Relaxed structures from a DFT study of Ta on In's site in InAl7N8 (Cm)

They can include metastable forms and reference structures, such as a clean host or a free molecule. Learned potentials proposed many of the starting structures, and made any amorphous part.

A periodic cell (Al28In3N32Ta, charge -1, net moment 3 μB), relaxed in HSE06:
64
Lattice="-5.0701 6.3149 5.4776 5.0701 6.3149 -5.4776 -5.1002 6.3149 -5.4806" pbc="T T T"
Al -0.037 11.071 -8.213
N -0.722 9.506 -7.434
Al -2.605 9.487 -7.31
Al -2.508 12.64 -7.292
N -0.589 12.64 -7.259
Al -2.606 15.792 -7.31
Al -5.08 9.381 -5.48
N -3.125 9.495 -5.45
In 0.003 9.492 -5.475
N 2.116 9.455 -5.477
In -5.075 12.64 -5.48
N -2.965 12.639 -5.461
Al -5.08 15.899 -5.48
N -2.985 6.325 -5.389
Al -0.075 6.325 -5.447
N 1.881 6.325 -5.447
N -3.125 15.785 -5.45
N -0.668 7.803 -4.469
N -5.733 7.9 -4.483
Al -2.552 7.911 -4.51
Al 2.549 7.882 -4.518
N -5.721 10.907 -4.514
Al -2.529 11.066 -4.508
Al -2.529 14.213 -4.508
N -5.721 14.372 -4.514
N -5.733 17.38 -4.484
N -0.64 11.171 -4.427
N -3.194 4.727 -2.702
Al -0.02 4.771 -2.726
N 1.902 4.773 -2.708
Al -5.107 7.894 -2.735
N -3.194 7.923 -2.703
Al -0.02 7.879 -2.726
N 1.902 7.877 -2.707
Al -5.144 11.025 -2.747
N -3.233 11.029 -2.725
Al 0.026 11.067 -2.655
Al -5.144 14.254 -2.747
N -3.233 14.25 -2.725
N -0.711 6.325 -1.953
N -5.793 9.459 -1.956
N -0.896 12.639 -1.987
Al -2.509 3.162 -1.833
N -0.601 3.2 -1.836
Al -2.601 6.325 -1.83
N -0.601 9.449 -1.836
Al -2.51 9.488 -1.833
Al -7.677 12.64 -1.797
N -5.695 12.64 -1.831
Al -2.746 12.64 -1.839
N -3.126 6.325 0.024
In -5.067 9.473 0.002
N -2.955 9.509 0.001
Al -5.085 6.325 0.071
Al -2.496 4.723 0.928
Al -2.495 7.927 0.928
Al -7.622 11.053 0.968
Al -2.521 11.083 0.96
N -5.739 11.162 1.009
N -5.71 7.794 1.051
N -3.118 4.734 2.716
N -3.118 7.916 2.716
Al -5.043 7.897 2.823
Ta -5.032 6.325 5.181

A periodic cell (Al28In3N32Ta, charge -2, net moment 2 μB), relaxed in HSE06:
64
Lattice="-5.0701 6.3149 5.4776 5.0701 6.3149 -5.4776 -5.1002 6.3149 -5.4806" pbc="T T T"
Al -0.049 11.078 -8.212
N -0.705 9.501 -7.434
Al -2.588 9.494 -7.314
Al -2.505 12.638 -7.274
Al -2.6 15.779 -7.298
N -0.586 12.63 -7.215
Al -0.11 6.319 -5.463
N 2.102 9.431 -5.48
In -0.006 9.486 -5.473
In -5.073 12.587 -5.474
Al -5.084 15.907 -5.473
N -2.985 6.311 -5.406
N 1.835 6.315 -5.438
N -3.08 9.507 -5.449
N -2.96 12.638 -5.443
N -3.121 15.775 -5.437
N -0.676 7.797 -4.465
Al -2.564 7.904 -4.529
Al 2.529 7.859 -4.503
N -5.701 10.835 -4.538
Al -2.518 11.061 -4.496
Al -2.512 14.203 -4.48
N -5.696 14.352 -4.538
N -5.751 17.37 -4.463
N -5.787 7.843 -4.416
N -0.624 11.158 -4.407
Al -5.153 10.991 -2.763
Al -5.15 14.247 -2.76
N -3.211 4.735 -2.709
Al -0.032 4.794 -2.739
N 1.895 4.785 -2.703
Al -5.121 7.875 -2.712
N -3.201 7.916 -2.708
Al -0.03 7.879 -2.719
N 1.884 7.869 -2.688
N -3.247 11.016 -2.725
N -3.242 14.242 -2.713
Al 0.035 11.063 -2.634
N -0.94 12.57 -1.967
N -0.647 3.271 -1.882
N -0.72 6.336 -1.947
N -5.789 9.443 -1.922
N -5.706 12.626 -1.857
Al -2.521 3.171 -1.839
Al -2.607 6.32 -1.831
N -0.604 9.442 -1.832
Al -2.514 9.484 -1.837
Al -2.769 12.623 -1.823
Al -7.698 12.651 -1.822
Al 0.045 2.892 -0.085
N -3.11 6.311 0.028
In -5.066 9.447 0.043
N -2.954 9.508 -0.007
Al -5.072 6.321 0.114
Al -2.469 4.686 0.918
Al -2.469 7.928 0.909
Al -7.632 11.053 0.964
Al -2.517 11.086 0.96
N -5.749 11.161 0.997
N -5.688 7.778 1.12
N -3.101 4.708 2.704
N -3.059 7.945 2.677
Al -5 7.909 2.958
Ta -5.018 6.364 5.141

A periodic cell (Al28In3N32Ta, charge -4), relaxed in HSE06:
64
Lattice="-5.0701 6.3149 5.4776 5.0701 6.3149 -5.4776 -5.1002 6.3149 -5.4806" pbc="T T T"
Al 0.091 11.047 -8.156
N -0.699 9.49 -7.474
Al -2.589 9.54 -7.366
Al -2.475 12.629 -7.449
Al -2.589 15.72 -7.366
N -0.539 12.63 -7.252
In -0.044 9.397 -5.469
Al -4.972 9.493 -5.483
N -3.064 9.625 -5.539
In -5.013 12.63 -5.472
N -2.913 12.629 -5.519
N -3.064 15.634 -5.539
Al -4.972 15.766 -5.483
Al -0.643 6.315 -5.426
Ta 4.56 6.314 -5.384
N 2.07 9.421 -5.416
Al 2.376 7.618 -4.683
Al -2.857 7.923 -4.518
N -4.865 7.971 -4.497
N -5.721 10.908 -4.514
Al -2.476 11.094 -4.521
N -0.603 11.159 -4.463
Al -2.476 14.164 -4.521
N -5.721 14.352 -4.513
N -4.861 17.288 -4.497
N -0.917 7.89 -4.38
N 1.844 4.758 -2.758
N 1.846 7.871 -2.758
Al -0.069 4.746 -2.747
Al -4.979 7.898 -2.678
Al -0.068 7.885 -2.747
Al -5.082 11.048 -2.748
N -3.158 11.06 -2.719
Al 0.041 11.056 -2.717
Al -5.082 14.212 -2.748
N -3.158 14.2 -2.72
N -3.103 4.698 -2.509
N -3.102 7.931 -2.51
N -5.769 9.455 -1.996
N -5.795 12.63 -2.009
N -0.506 12.629 -1.959
N -0.669 6.315 -1.919
Al -7.673 12.63 -1.899
N -0.544 3.136 -1.792
N -0.545 9.493 -1.792
Al -2.458 3.082 -1.742
Al -2.538 6.315 -1.747
Al -2.458 9.548 -1.742
Al -2.592 12.63 -1.555
N -7.852 12.631 -0.073
In -5.115 9.547 0.008
N -3.861 12.629 -0.018
Al -5.04 6.314 0.065
N -3.092 6.315 0.098
N -3.001 9.523 0.061
Al -2.693 11.326 0.794
Al -2.509 4.676 0.95
N -5.672 7.785 1.015
Al -2.509 7.954 0.95
Al -7.927 11.022 0.959
N -5.987 11.055 1.097
N -3.14 4.692 2.733
N -3.14 7.939 2.734
Al -5.029 7.888 2.761

A periodic cell (Al28In3N32Ta, charge -3, net moment 1 μB), relaxed in HSE06:
64
Lattice="-5.0701 6.3149 5.4776 5.0701 6.3149 -5.4776 -5.1002 6.3149 -5.4806" pbc="T T T"
Al 0.102 11.042 -8.143
N -0.699 9.49 -7.469
Al -2.588 9.533 -7.367
Al -2.492 12.63 -7.394
Al -2.588 15.726 -7.367
N -0.553 12.63 -7.268
In -0.051 9.409 -5.466
Al -4.971 9.49 -5.475
N -3.063 9.617 -5.538
In -5.031 12.63 -5.457
N -2.929 12.63 -5.505
N -3.063 15.642 -5.538
Al -4.971 15.769 -5.475
Al -0.604 6.315 -5.444
Ta 4.592 6.315 -5.387
N 2.07 9.42 -5.424
Al 2.366 7.649 -4.683
Al -2.843 7.915 -4.519
N -4.867 7.96 -4.487
N -5.729 10.901 -4.508
Al -2.482 11.089 -4.525
N -0.609 11.168 -4.454
Al -2.482 14.171 -4.525
N -5.729 14.358 -4.508
N -4.867 17.3 -4.487
N -0.889 7.873 -4.39
N 1.87 4.771 -2.772
N 1.87 7.859 -2.772
Al -5.089 14.222 -2.75
Al -0.059 4.749 -2.747
Al -4.968 7.903 -2.666
Al -0.059 7.881 -2.747
Al -5.089 11.038 -2.75
N -3.161 11.051 -2.721
Al 0.025 11.055 -2.708
N -3.161 14.209 -2.721
N -3.092 4.705 -2.517
N -3.092 7.925 -2.517
N -5.769 9.454 -1.992
N -5.775 12.63 -2
N -0.655 6.315 -1.917
Al -7.651 12.63 -1.895
N -0.599 12.63 -1.917
Al -2.458 3.104 -1.751
N -0.542 3.138 -1.788
Al -2.458 9.526 -1.751
N -0.542 9.491 -1.788
Al -2.525 6.315 -1.748
Al -2.655 12.63 -1.644
N -7.861 12.63 -0.077
N -3.796 12.63 -0.05
In -5.121 9.536 0.012
Al -5.043 6.315 0.059
N -3.096 6.315 0.092
N -3 9.524 0.054
Al -2.704 11.295 0.795
Al -2.516 4.68 0.951
N -5.679 7.776 1.024
Al -2.516 7.95 0.951
Al -7.913 11.03 0.958
N -5.96 11.071 1.087
N -3.156 4.705 2.739
N -3.155 7.925 2.739
Al -5.045 7.889 2.77

A periodic cell (Al28In3N32Ta), relaxed in HSE06:
64
Lattice="-5.0701 6.3149 5.4776 5.0701 6.3149 -5.4776 -5.1002 6.3149 -5.4806" pbc="T T T"
Al -0.06 11.094 -8.195
N -0.727 9.499 -7.447
Al -2.619 9.497 -7.302
Al -2.526 12.64 -7.285
Al -2.622 15.782 -7.301
N -0.603 12.639 -7.224
Al -0.047 6.325 -5.453
N 1.884 6.325 -5.464
In -0.001 9.48 -5.489
N 2.11 9.451 -5.462
In -5.103 12.636 -5.471
N -2.992 12.64 -5.456
N -3.151 9.495 -5.449
N -3.155 15.787 -5.447
N -0.688 7.791 -4.48
Al -2.56 7.934 -4.525
Al 2.53 7.859 -4.502
N -5.73 10.889 -4.494
Al -2.545 11.067 -4.522
Al -2.545 14.212 -4.522
N -5.73 14.385 -4.494
N -5.767 17.466 -4.457
N -5.774 7.814 -4.448
N -0.657 11.162 -4.449
Al -5.092 11.011 -2.751
Al -5.091 14.265 -2.752
N -3.207 4.735 -2.721
Al -0.038 4.78 -2.722
N 1.876 4.771 -2.701
Al -5.132 7.872 -2.713
N -3.207 7.915 -2.721
Al -0.038 7.872 -2.722
N 1.874 7.879 -2.699
N -3.177 11.044 -2.711
Al -0.003 11.014 -2.718
N -3.176 14.237 -2.711
N -5.8 9.466 -1.963
N -0.7 12.635 -1.951
N -0.732 6.326 -1.946
Al -7.526 12.64 -1.913
N -5.643 12.639 -1.853
Al -2.511 3.176 -1.824
N -0.606 3.2 -1.831
Al -2.615 6.325 -1.827
Al -2.512 9.476 -1.824
N -0.605 9.454 -1.828
Al -2.646 12.64 -1.823
N -8.051 12.639 -0.051
Al -0.017 3.016 0.018
N -3.129 6.324 0.036
In -5.069 9.484 -0.008
N -2.957 9.513 0.016
Al -0.02 9.62 0.022
Al -5.088 6.325 0.075
Al -2.508 4.718 0.938
Al -2.508 7.929 0.937
N -5.727 7.802 1.033
Al -7.63 11.033 0.953
Al -2.536 11.107 0.974
N -5.758 11.174 0.998
N -3.154 4.757 2.756
N -3.152 7.893 2.755
Al -5.073 7.95 2.768
Ta -4.888 6.332 5.235

A periodic cell (Al28In3N32Ta, charge -1, net moment 1 μB), relaxed in HSE06:
64
Lattice="-5.0701 6.3149 5.4776 5.0701 6.3149 -5.4776 -5.1002 6.3149 -5.4806" pbc="T T T"
Al -0.051 11.086 -8.223
N -0.709 9.503 -7.457
Al -2.596 9.51 -7.327
Al -2.511 12.653 -7.284
Al -2.619 15.8 -7.287
N -0.591 12.639 -7.226
N -2.99 6.312 -5.454
Al -0.073 6.324 -5.466
N 1.863 6.327 -5.454
N -3.101 9.517 -5.462
In -0.006 9.478 -5.505
N 2.1 9.454 -5.464
In -5.086 12.583 -5.481
N -2.975 12.653 -5.455
N -3.147 15.793 -5.436
Al -5.11 15.863 -5.445
N -0.679 7.798 -4.475
Al -2.554 7.933 -4.533
Al 2.518 7.87 -4.504
N -5.729 10.847 -4.512
Al -2.54 11.073 -4.525
N -0.652 11.154 -4.465
Al -2.522 14.212 -4.488
N -5.708 14.332 -4.52
N -5.739 17.375 -4.49
N -5.788 7.85 -4.412
Al -5.129 11.002 -2.756
Al -5.118 14.249 -2.757
N -3.21 4.743 -2.712
Al -0.027 4.806 -2.747
N 1.9 4.797 -2.717
Al -5.122 7.886 -2.696
N -3.198 7.925 -2.718
Al -0.028 7.885 -2.722
N 1.882 7.895 -2.694
N -3.221 11.03 -2.732
Al -0.022 11.021 -2.735
N -3.203 14.237 -2.701
N -0.723 6.345 -1.953
N -0.638 3.28 -1.879
N -5.802 9.462 -1.928
N -0.827 12.516 -1.945
N -5.682 12.636 -1.855
Al -7.615 12.702 -1.861
Al -2.514 3.186 -1.831
Al -2.608 6.326 -1.831
Al -2.512 9.491 -1.838
N -0.591 9.461 -1.825
Al -2.697 12.618 -1.824
Al 0.021 2.943 -0.077
N -3.124 6.32 0.028
In -5.067 9.455 0.04
N -2.953 9.513 -0.012
Al -5.083 6.334 0.095
Al -2.502 4.715 0.943
Al -2.483 7.932 0.907
Al -2.506 11.097 0.949
Al -7.628 11.049 0.972
N -5.751 11.175 0.985
N -5.701 7.784 1.117
N -3.074 7.951 2.678
N -3.171 4.771 2.768
Al -5.007 7.92 2.941
Ta -4.948 6.467 5.206

A periodic cell (Al28In3N32Ta, charge +2), relaxed in DD-RSH-CAM:
64
Lattice="-5.0701 6.3149 5.4776 5.0701 6.3149 -5.4776 -5.1002 6.3149 -5.4806" pbc="T T T"
Al -0.014 11.044 -8.166
N -0.726 9.487 -7.454
Al -2.614 9.481 -7.314
Al -2.522 12.63 -7.302
N -0.594 12.629 -7.295
Al -2.614 15.778 -7.314
N -3.182 6.314 -5.471
N 1.939 6.315 -5.451
Ta 5.051 6.317 -5.472
Al -5.096 9.508 -5.475
N -3.162 9.477 -5.456
In -0.011 9.479 -5.486
N 2.111 9.461 -5.464
In -5.093 12.629 -5.481
N -2.982 12.63 -5.476
Al -5.096 15.751 -5.474
N -3.163 15.783 -5.456
Al -0.037 6.315 -5.445
Al -0.024 12.63 -5.428
N -0.695 7.777 -4.486
N -5.699 7.889 -4.541
Al -2.558 7.932 -4.503
Al 2.495 7.897 -4.524
N -5.748 10.922 -4.466
Al -2.546 11.067 -4.523
Al -2.546 14.193 -4.523
N -5.748 14.337 -4.466
N -5.698 17.372 -4.543
N -0.665 11.169 -4.447
N -3.187 4.716 -2.711
Al -0.024 4.766 -2.736
N 1.906 4.755 -2.729
Al -5.084 7.901 -2.688
N -3.187 7.913 -2.711
Al -0.025 7.864 -2.736
N 1.905 7.875 -2.729
Al -5.102 11.029 -2.724
N -3.175 11.045 -2.706
Al 0.006 11.028 -2.734
Al -5.102 14.23 -2.724
N -3.175 14.214 -2.707
N -0.711 6.315 -1.958
N -5.796 9.458 -1.976
Al -7.595 12.63 -1.872
Al -2.5 3.151 -1.82
N -0.577 3.162 -1.82
Al -2.594 6.315 -1.819
Al -2.5 9.479 -1.82
N -0.577 9.468 -1.819
N -5.689 12.63 -1.806
Al -2.642 12.63 -1.825
N -0.652 12.629 -1.812
N -3.142 6.314 0.03
In -5.081 9.466 -0.008
N -2.958 9.483 0.013
Al -2.527 4.731 0.95
Al -2.527 7.898 0.949
N -5.735 7.775 1.031
Al -7.627 11.012 0.976
Al -2.574 11.048 0.954
N -5.764 11.167 0.992
Al -5.064 7.916 2.744
N -3.167 4.749 2.767
N -3.167 7.881 2.767

A periodic cell (Al28In3N32Ta, charge +1, net moment 1 μB), relaxed in DD-RSH-CAM:
64
Lattice="-5.0701 6.3149 5.4776 5.0701 6.3149 -5.4776 -5.1002 6.3149 -5.4806" pbc="T T T"
Al -0.009 11.029 -8.193
N -0.722 9.479 -7.453
Al -2.609 9.474 -7.312
Al -2.508 12.63 -7.311
N -0.585 12.63 -7.317
Al -2.609 15.786 -7.311
Al -5.083 9.517 -5.473
N -3.146 9.48 -5.458
In -0.002 9.477 -5.49
N 2.116 9.472 -5.467
In -5.08 12.63 -5.491
N -2.969 12.63 -5.482
Al -5.084 15.743 -5.472
N -3.146 15.78 -5.457
N -3.116 6.316 -5.433
Al -0.016 6.315 -5.442
N 1.975 6.315 -5.45
Ta 5.005 6.318 -5.445
Al -0.021 12.629 -5.442
N -0.673 7.78 -4.485
Al -2.55 7.902 -4.509
Al 2.533 7.911 -4.523
N -5.688 7.973 -4.537
N -5.744 10.94 -4.47
Al -2.535 11.061 -4.526
N -0.657 11.167 -4.463
Al -2.535 14.199 -4.526
N -5.744 14.319 -4.471
N -5.69 17.286 -4.539
N -3.177 4.713 -2.707
Al -0.012 4.76 -2.741
N 1.917 4.753 -2.729
Al -5.079 7.916 -2.712
N -3.176 7.917 -2.707
Al -0.012 7.87 -2.741
N 1.917 7.877 -2.729
Al -5.102 11.035 -2.727
N -3.179 11.038 -2.714
Al 0 11.059 -2.73
Al -5.102 14.224 -2.727
N -3.179 14.221 -2.714
N -0.702 6.315 -1.967
N -5.792 9.466 -1.974
N -0.702 12.628 -1.877
Al -2.491 3.153 -1.823
N -0.567 3.162 -1.826
Al -2.591 6.314 -1.825
Al -2.491 9.477 -1.823
N -0.567 9.467 -1.827
Al -7.609 12.63 -1.813
N -5.674 12.63 -1.801
Al -2.62 12.629 -1.842
N -3.141 6.315 0.025
In -5.072 9.468 -0.011
N -2.954 9.472 0.011
Al -2.523 4.739 0.955
N -5.727 7.777 1.016
Al -2.524 7.89 0.955
Al -7.622 11.044 0.969
Al -2.535 11.033 0.954
N -5.744 11.165 0.993
Al -5.07 7.884 2.748
N -3.164 4.756 2.772
N -3.164 7.873 2.772

A periodic cell (Al28In3N32Ta, net moment 2 μB), relaxed in DD-RSH-CAM:
64
Lattice="-5.0701 6.3149 5.4776 5.0701 6.3149 -5.4776 -5.1002 6.3149 -5.4806" pbc="T T T"
Al -0.033 11.067 -8.222
N -0.722 9.495 -7.461
Al -2.608 9.493 -7.32
Al -2.514 12.641 -7.292
N -0.594 12.634 -7.26
Al -2.613 15.793 -7.298
N -3.062 6.316 -5.475
Al -0.044 6.324 -5.452
N 1.922 6.331 -5.46
N -3.133 9.499 -5.46
In -0.01 9.476 -5.507
N 2.103 9.467 -5.468
In -5.088 12.617 -5.482
N -2.976 12.643 -5.463
Al -5.104 15.828 -5.442
N -3.154 15.793 -5.448
N -0.678 7.791 -4.478
Al -2.558 7.911 -4.539
Al 2.517 7.901 -4.504
N -5.734 10.898 -4.491
Al -2.538 11.065 -4.529
N -0.655 11.157 -4.469
Al -2.531 14.213 -4.514
N -5.732 14.336 -4.492
N -5.714 17.363 -4.509
N -5.765 7.929 -4.416
N -3.194 4.736 -2.714
Al -0.027 4.788 -2.742
N 1.901 4.777 -2.723
Al -5.104 7.901 -2.682
N -3.188 7.921 -2.716
Al -0.028 7.878 -2.727
N 1.89 7.886 -2.704
Al -5.113 11.017 -2.741
N -3.197 11.035 -2.724
Al -0.002 11.019 -2.749
Al -5.109 14.246 -2.745
N -3.19 14.234 -2.713
N -0.717 6.332 -1.955
N -0.75 12.56 -1.951
N -5.796 9.472 -1.937
Al -2.508 3.178 -1.83
N -0.608 3.22 -1.85
Al -2.603 6.324 -1.829
Al -2.501 9.482 -1.828
N -0.58 9.468 -1.821
N -5.671 12.636 -1.833
Al -2.664 12.628 -1.844
Al -7.591 12.659 -1.839
Al 0.005 3.075 -0.011
N -3.134 6.321 0.029
In -5.068 9.477 0.022
N -2.951 9.498 0.005
Al -5.091 6.325 0.064
Al -2.51 4.728 0.945
Al -2.508 7.915 0.937
Al -7.642 11.063 0.955
Al -2.504 11.076 0.953
N -5.755 11.181 0.994
N -5.716 7.787 1.06
N -3.135 7.902 2.734
N -3.162 4.76 2.762
Al -5.052 7.915 2.823
Ta -5.086 6.464 5.306

A periodic cell (Al28In3N32Ta, charge -1, net moment 3 μB), relaxed in DD-RSH-CAM:
64
Lattice="-5.0701 6.3149 5.4776 5.0701 6.3149 -5.4776 -5.1002 6.3149 -5.4806" pbc="T T T"
Al -0.035 11.07 -8.212
N -0.722 9.504 -7.437
Al -2.604 9.489 -7.31
Al -2.506 12.64 -7.29
N -0.588 12.64 -7.258
Al -2.604 15.79 -7.31
Al -5.082 9.386 -5.475
In 0 9.49 -5.476
N 2.114 9.455 -5.475
In -5.079 12.64 -5.482
N -2.966 12.64 -5.46
Al -5.082 15.893 -5.475
N -2.989 6.325 -5.397
Al -0.082 6.325 -5.446
N 1.876 6.325 -5.446
N -3.124 9.494 -5.449
N -3.124 15.785 -5.449
N -0.672 7.802 -4.469
N -5.735 7.915 -4.477
Al -2.556 7.904 -4.513
Al 2.551 7.882 -4.518
N -5.722 10.91 -4.51
Al -2.528 11.067 -4.51
Al -2.528 14.212 -4.509
N -5.722 14.369 -4.51
N -5.735 17.365 -4.477
N -0.641 11.171 -4.428
N -3.191 4.725 -2.702
Al -0.021 4.772 -2.729
N 1.901 4.774 -2.708
Al -5.105 7.895 -2.734
N -3.191 7.925 -2.702
Al -0.021 7.878 -2.729
N 1.901 7.876 -2.708
Al -5.139 11.024 -2.747
N -3.227 11.032 -2.724
Al 0.028 11.065 -2.662
N -3.227 14.248 -2.724
Al -5.139 14.255 -2.747
N -0.71 6.325 -1.957
N -5.792 9.46 -1.959
N -0.889 12.639 -1.991
Al -2.507 3.162 -1.829
N -0.598 3.199 -1.837
Al -2.6 6.325 -1.833
Al -2.507 9.487 -1.829
N -0.598 9.45 -1.837
Al -7.676 12.64 -1.799
N -5.695 12.64 -1.834
Al -2.739 12.64 -1.836
N -3.124 6.325 0.022
In -5.07 9.474 0.001
N -2.956 9.509 0.002
Al -5.085 6.325 0.074
Al -2.495 4.721 0.927
Al -2.495 7.929 0.927
N -5.711 7.794 1.05
Al -7.626 11.061 0.965
Al -2.519 11.083 0.96
N -5.742 11.162 1.009
N -3.117 4.731 2.715
N -3.117 7.919 2.715
Al -5.042 7.899 2.816
Ta -5.052 6.325 5.191

A periodic cell (Al28In3N32Ta, charge -2, net moment 2 μB), relaxed in DD-RSH-CAM:
64
Lattice="-5.0701 6.3149 5.4776 5.0701 6.3149 -5.4776 -5.1002 6.3149 -5.4806" pbc="T T T"
Al -0.044 11.076 -8.214
N -0.705 9.503 -7.435
Al -2.586 9.492 -7.314
Al -2.507 12.637 -7.274
Al -2.602 15.782 -7.297
N -0.589 12.629 -7.218
Al -0.099 6.318 -5.457
N 2.102 9.434 -5.48
In -0.008 9.484 -5.471
In -5.078 12.589 -5.473
Al -5.086 15.904 -5.471
N -2.975 6.312 -5.403
N 1.847 6.315 -5.439
N -3.08 9.5 -5.449
N -2.962 12.636 -5.445
N -3.122 15.777 -5.435
N -0.672 7.793 -4.463
Al -2.559 7.899 -4.525
Al 2.533 7.864 -4.503
N -5.708 10.839 -4.53
Al -2.522 11.059 -4.5
Al -2.515 14.201 -4.482
N -5.7 14.355 -4.533
N -5.745 17.364 -4.463
N -5.785 7.855 -4.411
N -0.632 11.159 -4.411
Al -5.154 10.99 -2.76
Al -5.151 14.249 -2.758
N -3.208 4.735 -2.706
Al -0.031 4.793 -2.739
N 1.899 4.781 -2.705
Al -5.119 7.878 -2.71
N -3.199 7.917 -2.704
Al -0.027 7.876 -2.719
N 1.887 7.871 -2.688
N -3.249 11.015 -2.727
N -3.242 14.24 -2.715
Al 0.032 11.056 -2.645
N -0.942 12.561 -1.979
N -0.647 3.271 -1.883
N -0.717 6.335 -1.949
N -5.792 9.444 -1.922
N -5.704 12.628 -1.851
Al -2.521 3.17 -1.837
Al -2.604 6.321 -1.831
N -0.605 9.439 -1.833
Al -2.515 9.484 -1.834
Al -2.768 12.621 -1.827
Al -7.698 12.653 -1.817
Al 0.04 2.9 -0.08
N -3.112 6.312 0.026
In -5.069 9.448 0.045
N -2.956 9.508 -0.006
Al -5.075 6.319 0.114
Al -2.474 4.686 0.921
Al -2.472 7.929 0.911
Al -7.629 11.057 0.966
Al -2.51 11.083 0.959
N -5.746 11.164 0.999
N -5.695 7.775 1.115
N -3.105 4.71 2.707
N -3.059 7.945 2.678
Al -5 7.914 2.948
Ta -5.025 6.374 5.132

A periodic cell (Al28In3N32Ta, charge -4), relaxed in DD-RSH-CAM:
64
Lattice="-5.0701 6.3149 5.4776 5.0701 6.3149 -5.4776 -5.1002 6.3149 -5.4806" pbc="T T T"
Al 0.098 11.044 -8.159
N -0.7 9.492 -7.478
Al -2.588 9.541 -7.37
Al -2.475 12.63 -7.448
Al -2.588 15.718 -7.37
N -0.536 12.63 -7.254
In -0.055 9.403 -5.47
Al -4.963 9.488 -5.482
N -3.056 9.625 -5.54
In -5.019 12.63 -5.471
N -2.916 12.63 -5.518
N -3.055 15.634 -5.54
Al -4.962 15.772 -5.482
Al -0.648 6.315 -5.422
Ta 4.567 6.315 -5.383
N 2.064 9.418 -5.416
Al 2.365 7.614 -4.683
Al -2.849 7.92 -4.519
N -4.848 7.966 -4.499
N -5.721 10.9 -4.52
Al -2.476 11.098 -4.521
N -0.605 11.163 -4.459
Al -2.476 14.162 -4.521
N -5.721 14.36 -4.52
N -4.847 17.293 -4.499
N -0.911 7.889 -4.376
N 1.84 4.76 -2.757
N 1.84 7.87 -2.757
Al -5.088 11.046 -2.756
Al -5.088 14.214 -2.756
Al -0.073 4.743 -2.741
Al -4.972 7.9 -2.682
Al -0.073 7.887 -2.742
N -3.164 11.056 -2.722
Al 0.039 11.062 -2.714
N -3.164 14.203 -2.722
N -3.098 4.7 -2.508
N -3.098 7.93 -2.508
N -5.77 9.453 -2
N -5.796 12.63 -2.019
N -0.507 12.63 -1.951
N -0.67 6.315 -1.921
Al -7.67 12.63 -1.898
N -0.546 3.132 -1.789
N -0.546 9.497 -1.788
Al -2.459 3.081 -1.74
Al -2.536 6.315 -1.744
Al -2.459 9.549 -1.74
Al -2.613 12.63 -1.557
N -7.827 12.63 -0.072
In -5.125 9.541 0.008
N -3.87 12.63 -0.015
Al -5.041 6.315 0.068
N -3.09 6.315 0.102
N -3.006 9.527 0.061
Al -2.705 11.331 0.795
Al -2.508 4.67 0.95
N -5.674 7.781 1.019
Al -2.508 7.959 0.95
Al -7.919 11.025 0.959
N -5.982 11.055 1.101
N -3.142 4.69 2.732
N -3.142 7.94 2.732
Al -5.031 7.883 2.764

A periodic cell (Al28In3N32Ta, charge -3, net moment 1 μB), relaxed in DD-RSH-CAM:
64
Lattice="-5.0701 6.3149 5.4776 5.0701 6.3149 -5.4776 -5.1002 6.3149 -5.4806" pbc="T T T"
Al 0.11 11.04 -8.147
N -0.699 9.493 -7.474
Al -2.588 9.535 -7.37
Al -2.492 12.63 -7.394
Al -2.588 15.724 -7.37
N -0.549 12.63 -7.269
In -0.061 9.415 -5.467
Al -4.961 9.486 -5.474
N -3.054 9.618 -5.539
In -5.036 12.63 -5.457
N -2.931 12.63 -5.503
N -3.054 15.641 -5.539
Al -4.961 15.773 -5.474
Al -0.608 6.315 -5.443
Ta 4.596 6.315 -5.385
N 2.065 9.416 -5.423
Al 2.354 7.646 -4.68
Al -2.834 7.911 -4.521
N -4.85 7.956 -4.488
N -5.728 10.895 -4.514
Al -2.481 11.091 -4.525
N -0.611 11.171 -4.45
Al -2.481 14.168 -4.525
N -5.728 14.365 -4.514
N -4.85 17.303 -4.488
N -0.883 7.871 -4.387
N 1.864 4.772 -2.769
N 1.864 7.858 -2.769
Al -5.095 11.036 -2.756
Al -5.095 14.224 -2.756
Al -0.064 4.747 -2.741
Al -4.96 7.904 -2.669
Al -0.064 7.883 -2.741
N -3.166 11.049 -2.722
Al 0.023 11.06 -2.706
N -3.166 14.21 -2.722
N -3.087 4.705 -2.516
N -3.087 7.924 -2.516
N -5.769 9.452 -1.996
N -5.776 12.63 -2.009
N -0.658 6.315 -1.918
Al -7.648 12.63 -1.894
N -0.607 12.63 -1.911
N -0.544 3.134 -1.785
N -0.544 9.496 -1.785
Al -2.459 3.103 -1.748
Al -2.524 6.315 -1.745
Al -2.459 9.527 -1.748
Al -2.669 12.63 -1.65
N -7.839 12.63 -0.077
N -3.802 12.63 -0.051
In -5.131 9.53 0.011
Al -5.044 6.315 0.063
N -3.095 6.315 0.095
N -3.005 9.528 0.054
Al -2.716 11.299 0.798
Al -2.516 4.674 0.951
N -5.681 7.773 1.027
Al -2.516 7.955 0.951
Al -7.904 11.033 0.957
N -5.953 11.073 1.091
N -3.158 4.704 2.738
N -3.158 7.925 2.738
Al -5.047 7.884 2.772
